Relaxed structures from a DFT study of these cases:
- an O vacancy with added Cl near the interface of amorphous SiO2 on amorphous InGaZnO4 (model 2)
- an O vacancy near the interface of amorphous SiO2 on amorphous InGaZnO4 (model 2)

They can include metastable forms and reference structures, such as a clean host or a free molecule. Learned potentials proposed many of the starting structures, and made any amorphous part.

A periodic cell (ClGa20In20O149Si35Zn20, charge +1), relaxed in r2SCAN:
245
Lattice="11 0 0 0 11 0 0 0 26.7144" pbc="T T T"
O 4.78 3.169 0.02
In 0.025 9.051 0.031
In 8.434 5.781 0.051
O 7.031 1.466 0.221
O 3.565 9.056 0.158
Zn 9.056 1.193 0.253
Zn 10.79 3.527 0.592
O 7.266 3.977 0.558
O 6.738 6.897 0.72
O 6.865 9.483 0.873
Zn 5.927 0.142 0.951
O 9.787 10.573 0.979
Ga 2.575 10.527 1.099
Zn 2.696 7.582 1.244
O 9.773 7.844 1.272
Zn 2.4 2.554 1.738
O 4.002 6.257 1.681
O 4.259 0.083 1.769
O 9.607 2.46 1.814
O 1.469 9.192 1.811
O 1.078 4.102 1.989
O 9.122 5.37 2.08
O 1.658 0.857 2.159
In 8.547 9.269 2.246
Zn 10.765 6.597 2.304
Zn 10.615 0.746 2.437
In 7.95 3.502 2.588
In 5.769 6.686 2.575
O 3.528 3.329 3.031
O 1.53 6.862 2.95
In 2.874 5.268 3.159
O 6.656 2.077 3.358
O 7.51 7.698 3.423
Ga 4.604 10.316 3.443
O 8.98 10.877 3.519
Ga 1.671 8.635 3.63
In 0.077 3.628 3.738
O 6.815 5.13 3.671
O 3.586 8.8 3.675
O 6.409 10.26 3.734
Ga 8.547 6.057 3.818
Zn 4.885 2.442 4.021
Zn 1.955 0.872 4.252
O 0.196 1.679 4.255
Ga 7.424 0.735 4.384
O 9.207 4.16 4.425
O 4.504 6.305 4.404
O 10.113 6.84 4.389
O 3.901 0.673 4.478
O 0.945 10.061 4.613
O 1.582 4.676 5.035
Zn 10.104 0.152 5.143
Zn 6.947 8.75 5.07
Ga 5.798 5.241 5.358
Ga 3.78 7.769 5.412
O 1.869 7.849 5.517
O 8.663 1.456 5.627
O 4.655 3.693 5.603
O 5.07 9.084 5.934
Ga 2.825 3.642 6.042
In 0.334 6.382 6.008
O 8.378 9.644 6.041
O 6.767 6.877 6.139
O 6.189 1.051 6.226
O 2.359 1.852 6.226
In 9.055 3.371 6.434
Ga 1.122 9.552 6.448
In 4.343 0.117 6.484
O 7.069 4.375 6.497
O 0.002 0.049 6.928
O 4.122 6.694 6.987
O 9.583 5.448 7.13
Zn 7.873 0.504 7.229
Zn 6.134 2.79 7.234
O 2.728 9.935 7.247
Ga 0.872 1.609 7.348
Ga 7.793 5.961 7.395
O 10.911 8.391 7.434
O 10.893 3.165 7.515
Zn 5.622 7.864 7.457
Ga 9.11 8.935 7.526
O 2.902 4.087 7.822
O 1.282 6.212 7.953
O 8.026 2.367 8.108
Ga 3.094 5.897 8.237
O 8.262 7.602 8.507
O 4.439 0.684 8.578
Zn 0.008 4.803 8.643
O 8.412 10.272 8.69
Zn 3.359 2.496 8.806
O 1.682 1.408 9.004
O 5.49 3.107 9.049
O 5.417 8.812 9.042
O 7.139 5.506 9.135
Ga 0.672 7.745 9.164
In 3.536 9.787 9.153
O 2.579 7.853 9.615
Ga 8.502 2.679 9.819
O 4.09 5.71 9.826
Ga 5.66 4.704 9.921
O 10.548 6.423 9.852
Zn 9.913 10.66 9.891
Ga 8.721 6.178 10.003
O 9.946 1.572 10.079
In 7.171 9.033 10.077
O 0.341 9.379 10.159
In 5.234 1.38 10.436
Ga 0.697 2.037 10.375
O 9.065 4.311 10.537
O 3.628 2.719 10.796
O 0.948 3.846 10.789
O 3.425 10.693 11.044
O 7.294 2.076 11.14
Ga 3.616 7.121 11.07
O 8.032 7.319 11.333
O 6.07 10.585 11.277
O 8.715 9.975 11.38
Ga 2.668 4.037 11.561
O 5.939 4.752 11.773
O 5.248 7.781 11.787
In 1.507 10.15 11.751
O 0.819 1.118 11.945
Zn 10.343 4.148 11.959
O 2.877 5.807 12.232
O 2.719 8.451 12.359
In 7.58 0.411 12.473
In 4.526 9.639 12.531
Zn 6.92 3.364 12.681
In 6.608 6.446 12.749
In 9.264 8.52 12.737
Cl 10.595 6.204 13.047
O 2.577 3.498 13.327
Zn 1.59 7.213 13.256
O 0.214 9.067 13.366
O 6.205 1.741 13.505
O 10.288 3.086 13.633
In 1.172 1.966 13.806
O 8.058 4.415 13.818
O 1.957 10.898 13.934
O 8.007 7.406 14.028
O 8.466 10.353 14.025
O 5.293 10.448 14.209
In 3.432 5.088 14.276
O 5.22 6.272 14.443
Si 0.863 9.958 14.62
Si 5.399 0.967 14.711
Si 9.186 3.67 14.728
O 3.963 1.654 15.02
O 2.141 6.545 15.074
O 10.703 10.875 15.277
O 8.489 2.436 15.542
Si 9.188 10.32 15.478
Si 8.046 7.655 15.645
O 1.569 2.633 15.676
O 3.97 8.287 15.675
O 1.413 8.961 15.743
Si 5.205 7.256 15.78
O 9.941 4.583 15.867
O 9.214 8.746 15.881
O 6.535 8.122 15.99
O 6.227 1.165 16.087
Si 3.082 2.467 16.102
Si 2.469 7.805 16.075
O 3.882 3.984 16.182
Si 7.712 1.49 16.611
O 8.333 6.409 16.591
O 8.514 0.099 16.684
O 4.92 6.241 17.002
Si 9.439 5.389 17.191
Si 4.747 4.701 17.427
O 3.112 1.848 17.572
O 6.186 4.033 17.593
O 2.418 7.497 17.632
O 7.681 2.04 18.119
O 10.532 6.19 18.083
O 8.7 4.428 18.24
O 0.712 0.724 18.387
Si 7.399 3.557 18.578
Si 2.001 1.701 18.738
O 3.905 4.566 18.77
O 1.408 3.13 19.206
Si 2.534 7.848 19.209
O 9.873 9.718 19.26
O 2.982 9.367 19.504
Si 10.847 0.002 19.573
Si 10.814 6.491 19.679
O 1.104 7.449 19.821
O 2.906 1.014 19.89
O 3.649 6.923 19.886
O 7.075 3.683 20.13
Si 3.822 5.362 20.195
O 9.915 1.088 20.355
O 0.063 5.059 20.418
O 9.644 7.367 20.398
Si 2.567 10.568 20.523
Si 1.219 3.929 20.608
Si 9.274 8.938 20.602
O 0.969 10.489 20.633
O 2.59 4.707 20.99
O 5.189 5.279 20.994
O 7.685 9.021 20.965
Si 6.426 4.368 21.445
O 0.966 2.806 21.746
Si 9.401 0.542 21.807
O 9.825 9.925 21.83
O 7.78 0.505 21.91
O 3.209 10.526 21.972
O 7.444 5.327 22.209
Si 7.237 9.982 22.229
O 5.837 3.162 22.325
O 5.645 9.863 22.327
O 10.061 1.466 22.952
Si 4.395 10.581 23.044
Si 0.481 2.229 23.172
O 8.81 7.366 23.317
O 9.706 4.985 23.37
O 4.876 1.044 23.515
Si 8.313 5.82 23.481
Si 5.301 2.579 23.703
O 7.849 9.688 23.71
O 1.41 1.194 24.031
O 3.957 3.343 24.245
O 0.522 3.458 24.208
O 1.01 5.986 24.296
Si 8.893 8.616 24.35
O 3.836 9.833 24.347
Si 10.84 4.88 24.486
O 6.468 2.799 24.814
O 10.332 9.123 24.803
O 7.606 5.568 24.883
O 3.288 7.281 24.872
Si 2.091 6.346 25.442
O 5.626 8.356 25.442
Si 4.031 8.63 25.389
Si 1.227 1.256 25.657
Si 3.48 3.505 25.776
O 8.2 8.114 25.764
O 2.752 4.926 25.994
O 10.273 4.903 26.029
O 10.813 1.839 26.194
O 2.407 2.328 26.285
O 1.544 10.792 26.265
Si 6.391 2.911 26.431
Si 6.784 8.244 26.53
O 1.324 7.148 26.619

A periodic cell (ClGa20In20O149Si35Zn20, charge +1), relaxed in HSE06:
245
Lattice="11 0 0 0 11 0 0 0 26.7144" pbc="T T T"
In 8.362 5.685 0.028
In 0.012 9.05 0.052
O 3.555 9.063 0.125
Zn 9.021 1.162 0.207
O 6.969 1.418 0.17
Zn 10.742 3.511 0.607
O 7.228 3.915 0.556
O 6.744 6.861 0.731
Zn 5.886 0.075 0.899
O 6.85 9.432 0.891
O 9.768 10.568 0.972
Ga 2.562 10.538 1.089
Zn 2.704 7.59 1.225
O 9.811 7.88 1.346
Zn 2.36 2.593 1.737
O 4.005 6.284 1.73
O 4.25 0.032 1.781
O 9.531 2.417 1.757
O 1.487 9.191 1.806
O 1.01 4.103 2.021
O 1.658 0.872 2.147
O 9.081 5.356 2.06
Zn 10.761 6.545 2.295
In 8.541 9.256 2.251
Zn 10.59 0.768 2.407
In 7.94 3.464 2.595
In 5.779 6.671 2.591
O 1.52 6.855 2.955
O 3.478 3.354 3.059
In 2.884 5.301 3.203
O 6.638 2.074 3.397
O 7.496 7.672 3.447
Ga 4.583 10.289 3.46
O 8.954 10.845 3.519
Ga 1.651 8.618 3.624
O 6.803 5.111 3.669
O 3.549 8.79 3.736
In 0.116 3.645 3.82
Ga 8.54 6.029 3.8
O 6.38 10.229 3.764
Zn 4.844 2.434 4.029
Zn 1.947 0.855 4.233
O 0.186 1.672 4.223
Ga 7.402 0.702 4.383
O 9.198 4.098 4.393
O 4.481 6.292 4.446
O 10.099 6.749 4.439
O 3.894 0.652 4.492
O 0.946 10.034 4.613
Zn 10.117 0.134 5.117
O 1.558 4.702 5.098
Zn 6.912 8.716 5.098
Ga 5.794 5.196 5.346
Ga 3.736 7.752 5.452
O 8.652 1.384 5.625
O 4.631 3.695 5.623
O 1.806 7.812 5.564
O 5.055 9.044 5.963
Ga 2.813 3.668 6.086
In 0.278 6.376 6.119
O 8.351 9.584 6.077
O 6.192 1.009 6.243
O 2.368 1.872 6.209
O 6.679 6.782 6.19
In 9.04 3.292 6.385
O 7.092 4.291 6.447
In 4.356 0.089 6.49
Ga 1.13 9.518 6.454
O 0.018 0.008 6.907
O 3.959 6.748 7.064
Zn 7.878 0.434 7.231
O 9.592 5.365 7.163
Ga 0.911 1.546 7.324
Zn 6.16 2.74 7.257
O 2.728 9.943 7.252
O 10.877 3.058 7.402
Ga 7.777 5.855 7.371
Zn 5.553 7.802 7.495
O 10.926 8.372 7.49
Ga 9.117 8.883 7.538
O 2.823 4.146 7.855
O 8.047 2.322 8.107
O 1.085 6.158 8.259
Ga 2.976 5.952 8.351
O 8.304 7.477 8.416
O 4.448 0.69 8.572
Zn 10.992 4.553 8.64
O 8.439 10.198 8.72
Zn 3.381 2.554 8.822
O 1.711 1.469 8.987
O 5.471 3.111 9.041
O 5.434 8.833 9.043
O 7.185 5.382 9.119
In 3.546 9.803 9.154
Ga 0.676 7.869 9.289
O 2.598 7.85 9.615
Ga 8.572 2.738 9.778
O 4.115 5.739 9.844
Ga 5.664 4.705 9.936
Ga 8.74 6.262 9.892
Zn 9.929 10.69 9.908
O 9.989 1.616 10.108
In 7.14 9.081 10.129
O 0.549 9.638 10.069
O 9.433 4.427 10.197
In 5.245 1.397 10.433
Ga 0.752 2.043 10.39
O 10.37 7.153 10.413
O 3.68 2.752 10.818
O 1.021 3.862 10.772
O 3.521 10.723 11.035
O 7.396 2.191 11.134
Ga 3.654 7.149 11.097
O 7.873 7.283 11.191
O 6.152 10.669 11.266
O 8.784 9.916 11.407
Ga 2.71 4.046 11.604
O 5.983 4.789 11.773
O 5.269 7.849 11.792
In 1.607 10.229 11.768
Zn 10.419 4.184 11.926
O 0.895 1.175 11.966
O 2.924 5.821 12.249
In 9.569 8.182 12.239
O 2.776 8.483 12.323
In 7.7 0.483 12.408
In 4.584 9.69 12.544
Zn 6.886 3.395 12.749
In 6.621 6.508 12.734
Cl 10.727 6.073 13.245
Zn 1.663 7.273 13.282
O 0.279 9.019 13.304
O 2.582 3.516 13.361
O 6.183 1.754 13.458
O 10.318 3.092 13.601
O 8.135 4.462 13.757
O 8.15 7.526 13.807
In 1.183 1.959 13.85
O 2.02 10.867 13.881
O 8.386 10.799 14.129
O 5.279 10.47 14.231
In 3.45 5.101 14.292
O 5.247 6.267 14.402
Si 0.905 9.932 14.553
Si 5.471 0.98 14.717
Si 9.228 3.702 14.698
O 4.054 1.689 15.088
O 2.216 6.583 15.088
O 10.795 10.939 15.145
Si 8.164 7.768 15.422
Si 9.246 10.495 15.415
O 8.475 2.525 15.515
O 1.618 2.588 15.702
Si 5.288 7.268 15.723
O 4.051 8.301 15.665
O 9.25 8.907 15.723
O 1.471 8.979 15.709
O 6.626 8.129 15.791
O 9.993 4.568 15.866
O 6.341 1.125 16.074
Si 3.133 2.484 16.133
Si 2.548 7.849 16.074
O 3.87 4.037 16.184
O 8.506 6.535 16.368
Si 7.803 1.534 16.605
O 8.738 0.234 16.738
O 5.056 6.263 16.963
Si 9.452 5.466 17.112
Si 4.719 4.763 17.431
O 3.162 1.918 17.623
O 2.515 7.548 17.631
O 6.067 3.974 17.697
O 7.753 2.13 18.096
O 8.559 4.619 18.137
O 10.541 6.205 18.06
O 0.757 0.769 18.402
Si 7.39 3.617 18.569
O 3.785 4.751 18.715
Si 2.036 1.748 18.768
O 1.431 3.168 19.235
Si 2.558 7.909 19.206
O 9.909 9.756 19.249
O 2.982 9.436 19.475
Si 10.872 0.042 19.568
Si 10.83 6.528 19.643
O 1.11 7.499 19.757
O 2.929 1.062 19.93
O 3.642 7.02 19.976
O 7.17 3.707 20.145
Si 3.81 5.443 20.188
O 9.927 1.117 20.344
O 0.095 5.114 20.406
O 9.668 7.404 20.372
Si 2.579 10.606 20.526
Si 1.242 3.983 20.623
Si 9.301 8.972 20.577
O 0.983 10.536 20.643
O 5.224 5.284 20.881
O 7.714 9.046 20.943
O 2.615 4.755 21.01
Si 6.445 4.398 21.411
Si 9.418 0.565 21.791
O 0.972 2.874 21.766
O 9.839 9.952 21.814
O 7.801 0.519 21.912
O 3.227 10.499 21.968
O 7.419 5.38 22.2
Si 7.271 9.992 22.215
O 5.826 3.218 22.305
O 5.68 9.876 22.305
O 10.071 1.491 22.935
Si 4.428 10.587 23.016
Si 0.48 2.261 23.171
O 8.821 7.363 23.338
O 4.881 1.068 23.449
O 9.666 4.972 23.389
Si 8.289 5.831 23.479
Si 5.289 2.6 23.665
O 7.867 9.685 23.701
O 1.405 1.222 24.026
O 3.939 3.34 24.22
O 0.498 3.471 24.227
O 0.969 5.994 24.302
O 3.908 9.853 24.341
Si 8.893 8.613 24.364
Si 10.805 4.884 24.497
O 6.442 2.801 24.792
O 3.252 7.312 24.826
O 10.324 9.118 24.834
O 7.556 5.575 24.864
Si 2.077 6.364 25.416
Si 4.032 8.63 25.366
O 5.613 8.299 25.462
Si 1.214 1.276 25.648
Si 3.461 3.517 25.744
O 8.195 8.107 25.773
O 10.235 4.902 26.037
O 2.768 4.954 25.956
O 10.796 1.836 26.184
O 2.374 2.367 26.276
O 1.545 10.819 26.259
Si 6.349 2.872 26.407
Si 6.782 8.203 26.536
O 1.33 7.15 26.611
O 4.749 3.16 26.708

A periodic cell (ClGa20In20O149Si35Zn20, charge +1), relaxed in HSE06:
245
Lattice="11 0 0 0 11 0 0 0 26.7144" pbc="T T T"
O 4.766 3.159 0.001
In 8.378 5.694 -0.002
In 0.036 9.073 0.037
O 3.582 9.077 0.136
Zn 9.039 1.189 0.221
O 6.995 1.426 0.199
O 7.247 3.928 0.542
Zn 10.768 3.531 0.593
O 6.755 6.863 0.711
Zn 5.909 0.072 0.903
O 6.889 9.442 0.873
O 9.793 10.592 0.967
Ga 2.582 10.555 1.097
Zn 2.72 7.608 1.23
O 9.834 7.905 1.32
Zn 2.386 2.602 1.736
O 4.031 6.297 1.701
O 4.267 0.073 1.774
O 9.562 2.452 1.764
O 1.499 9.213 1.804
O 1.039 4.122 1.998
O 9.1 5.381 2.032
O 1.673 0.889 2.15
In 8.578 9.284 2.241
Zn 10.797 6.582 2.266
Zn 10.614 0.787 2.41
In 7.961 3.508 2.585
In 5.799 6.7 2.575
O 1.558 6.882 2.945
O 3.514 3.374 3.034
In 2.912 5.315 3.175
O 6.662 2.118 3.382
O 7.522 7.716 3.416
Ga 4.603 10.346 3.461
O 8.978 10.887 3.51
Ga 1.685 8.658 3.622
O 6.832 5.154 3.667
O 3.589 8.833 3.696
In 0.116 3.666 3.781
Ga 8.563 6.071 3.773
O 6.402 10.287 3.753
Zn 4.875 2.473 4.023
Zn 1.95 0.889 4.249
O 0.191 1.706 4.22
Ga 7.436 0.752 4.362
O 9.219 4.158 4.391
O 4.523 6.339 4.409
O 10.137 6.811 4.352
O 3.902 0.698 4.499
O 0.953 10.078 4.607
O 1.594 4.713 5.042
Zn 10.109 0.186 5.13
Zn 6.953 8.771 5.07
Ga 5.817 5.267 5.351
Ga 3.783 7.798 5.415
O 1.867 7.88 5.513
O 8.649 1.471 5.62
O 4.656 3.741 5.594
O 5.072 9.108 5.944
In 0.345 6.422 5.983
Ga 2.838 3.681 6.054
O 6.757 6.886 6.149
O 8.377 9.661 6.051
O 2.337 1.907 6.214
O 6.176 1.077 6.264
In 9.033 3.388 6.407
Ga 1.129 9.584 6.446
In 4.355 0.128 6.499
O 7.082 4.394 6.495
O 0.018 0.084 6.906
O 4.094 6.739 6.994
O 9.581 5.481 7.077
Zn 7.871 0.522 7.227
Zn 6.15 2.816 7.248
Ga 0.864 1.649 7.34
O 2.731 9.963 7.256
Ga 7.804 5.987 7.395
O 10.911 8.429 7.436
O 10.863 3.191 7.477
Zn 5.612 7.879 7.458
Ga 9.106 8.952 7.532
O 2.911 4.124 7.83
O 1.272 6.239 7.93
O 8.041 2.389 8.119
Ga 3.083 5.934 8.247
O 8.253 7.62 8.499
O 4.42 0.701 8.597
Zn 10.968 4.843 8.559
O 8.406 10.281 8.698
Zn 3.342 2.527 8.827
O 1.657 1.471 8.999
O 5.416 8.832 9.046
O 5.496 3.139 9.055
O 7.152 5.514 9.129
Ga 0.645 7.751 9.159
In 3.538 9.789 9.155
O 2.548 7.854 9.624
Ga 8.502 2.683 9.838
O 4.105 5.752 9.821
O 10.521 6.406 9.816
Ga 5.663 4.735 9.925
Zn 9.876 10.669 9.931
Ga 8.704 6.17 10.033
O 9.943 1.579 10.105
In 7.161 9.058 10.066
O 0.282 9.355 10.182
In 5.265 1.418 10.407
Ga 0.692 2.027 10.409
O 9.037 4.311 10.584
O 3.658 2.728 10.809
O 0.951 3.809 10.883
O 3.354 10.642 11.038
Ga 3.576 7.117 11.085
O 7.289 2.066 11.152
O 8.005 7.34 11.329
O 6.019 10.612 11.266
O 8.651 9.983 11.404
Ga 2.669 3.997 11.612
O 5.975 4.777 11.771
O 5.197 7.805 11.799
In 1.462 10.103 11.756
O 0.83 1.083 11.959
Zn 10.327 4.134 12
O 2.888 5.773 12.252
O 2.679 8.423 12.379
In 7.51 0.395 12.502
In 4.474 9.658 12.52
Zn 6.944 3.38 12.689
In 6.552 6.497 12.729
In 9.223 8.537 12.752
Cl 10.56 6.221 13.054
Zn 1.585 7.155 13.27
O 2.621 3.458 13.372
O 0.166 9.078 13.361
O 6.207 1.759 13.533
O 10.33 3.052 13.669
In 1.192 1.933 13.817
O 8.107 4.356 13.851
O 7.966 7.402 14.018
O 8.454 10.357 14.04
O 1.935 10.869 13.953
O 5.309 10.454 14.167
In 3.441 5.056 14.309
O 5.212 6.248 14.451
Si 0.837 9.931 14.623
Si 5.41 0.956 14.721
Si 9.222 3.615 14.76
O 3.971 1.613 15.054
O 2.152 6.505 15.086
O 10.69 10.835 15.31
Si 9.172 10.294 15.491
O 8.526 2.381 15.571
Si 8.033 7.622 15.638
O 1.578 2.577 15.692
O 3.966 8.261 15.681
O 1.396 8.907 15.714
Si 5.194 7.224 15.791
O 9.969 4.532 15.901
O 9.191 8.716 15.868
O 6.527 8.075 16.015
O 6.244 1.128 16.092
Si 3.086 2.428 16.125
Si 2.466 7.777 16.072
O 3.874 3.949 16.203
Si 7.723 1.453 16.63
O 8.353 6.37 16.559
O 8.505 0.053 16.714
O 4.898 6.206 17.002
Si 9.444 5.361 17.196
Si 4.746 4.668 17.437
O 3.124 1.821 17.597
O 6.186 4.007 17.575
O 2.406 7.482 17.627
O 7.678 2.021 18.129
O 10.523 6.173 18.09
O 8.688 4.417 18.244
O 0.727 0.71 18.404
Si 7.391 3.541 18.571
Si 2.014 1.681 18.76
O 3.933 4.541 18.795
O 1.429 3.113 19.22
Si 2.534 7.83 19.2
O 9.884 9.708 19.262
O 2.981 9.349 19.486
Si 10.859 10.984 19.582
Si 10.818 6.477 19.679
O 1.111 7.427 19.816
O 2.913 0.989 19.911
O 3.654 6.911 19.869
O 7.046 3.683 20.114
Si 3.829 5.357 20.203
O 9.931 1.072 20.357
O 0.072 5.046 20.412
O 9.659 7.361 20.4
Si 2.573 10.535 20.52
Si 1.229 3.923 20.611
Si 9.288 8.929 20.601
O 0.978 10.46 20.636
O 2.593 4.709 20.992
O 5.186 5.294 21.019
O 7.702 9.011 20.962
Si 6.432 4.38 21.434
O 0.972 2.808 21.75
Si 9.416 0.531 21.806
O 9.834 9.916 21.827
O 7.799 0.492 21.914
O 3.221 10.457 21.962
O 7.475 5.339 22.16
Si 7.262 9.969 22.228
O 5.861 3.181 22.328
O 5.672 9.858 22.317
O 10.07 1.461 22.946
Si 4.415 10.569 23.018
Si 0.483 2.233 23.171
O 8.827 7.359 23.314
O 4.86 1.054 23.443
O 9.714 4.986 23.358
Si 8.321 5.817 23.449
Si 5.297 2.574 23.68
O 7.866 9.671 23.711
O 1.412 1.204 24.029
O 3.958 3.337 24.226
O 0.518 3.462 24.202
O 1.011 5.986 24.297
O 3.892 9.846 24.345
Si 8.907 8.6 24.353
Si 10.84 4.884 24.479
O 6.452 2.759 24.805
O 7.583 5.545 24.828
O 3.287 7.303 24.848
O 10.335 9.112 24.819
Si 2.103 6.361 25.426
Si 4.051 8.633 25.378
O 5.638 8.328 25.454
Si 1.228 1.276 25.652
Si 3.48 3.513 25.751
O 8.215 8.075 25.758
O 2.783 4.947 25.968
O 10.255 4.906 26.011
O 10.813 1.848 26.18
O 2.394 2.36 26.271
O 1.556 10.819 26.264
Si 6.366 2.868 26.418
Si 6.806 8.209 26.527
O 1.348 7.156 26.61
